Relaxed point defects in HfY3N4 (R-3m)

Each is one defect in a periodic cell, named by the atoms that it adds and removes. Nearby atoms may have rearranged, and its site needn't be the most stable one. Unless it was free, the lattice is the bulk crystal's, which may come from another functional.

One N vacancy (Hf9N35Y27), relaxed in r2SCAN:
71
Lattice="5.0597 8.7637 0 -10.1194 0 0 -16.8657 -7.7899 11.1352" pbc="T T T"
Hf -10.119 0 0.009
Hf -5.059 2.921 0.003
Hf 0.001 5.842 -0.001
N -10.12 1.948 1.212
N -6.753 1.942 1.223
N -3.364 1.942 1.225
N -8.434 4.869 1.214
N -5.059 4.877 1.223
N -1.685 4.869 1.214
N -6.747 7.79 1.212
N -3.37 7.788 1.211
N 0.001 7.788 1.214
Y -11.858 1.004 2.69
Y -8.383 1.004 2.69
Y -5.061 0.977 2.74
Y -10.12 3.89 2.747
Y -6.745 3.894 2.741
Y -3.377 3.894 2.74
Y -8.429 6.819 2.747
Y -5.061 6.758 2.69
Y -1.692 6.819 2.747
N -13.477 0 4.126
N -6.762 0 4.126
N -11.798 2.908 4.126
N -8.44 2.908 4.126
N -5.059 2.921 4.121
N -10.119 5.842 4.127
N -6.738 5.856 4.126
N -3.381 5.856 4.126
Y -10.12 -3.892 5.566
Y -15.179 -0.972 5.565
Y -11.855 -1.002 5.623
Y -8.384 -1.002 5.624
Y -13.49 1.946 5.566
Y -6.749 1.946 5.566
Y -10.119 2.004 5.623
Y -11.808 4.868 5.565
Y -8.431 4.867 5.566
N -18.551 -4.868 7.011
N -15.179 -4.881 6.999
N -11.807 -4.868 7.011
N -16.877 -1.941 6.997
N -13.482 -1.941 6.999
N -10.119 -1.94 7.005
N -15.179 0.973 7.011
N -11.801 0.971 7.007
N -8.44 0.97 7.005
Y -20.239 -5.843 8.39
Y -16.871 -5.841 8.403
Y -13.484 -5.839 8.406
Y -18.553 -2.93 8.404
Y -15.177 -2.922 8.4
Y -11.804 -2.93 8.406
Y -16.859 0.005 8.404
Y -13.497 0.004 8.403
Y -10.119 0 8.393
N -21.926 -6.816 9.917
N -18.552 -6.816 9.92
N -15.18 -6.816 9.921
N -20.24 -3.895 9.917
N -16.865 -3.89 9.916
N -13.494 -3.894 9.915
N -18.551 -0.975 9.921
N -15.183 -0.977 9.916
N -11.807 -0.973 9.921
Hf -18.549 -4.864 11.13
Hf -15.182 -4.863 11.129
Hf -20.233 -1.946 11.131
Hf -13.499 -1.947 11.129
Hf -18.55 0.968 11.131
Hf -15.181 0.969 11.13
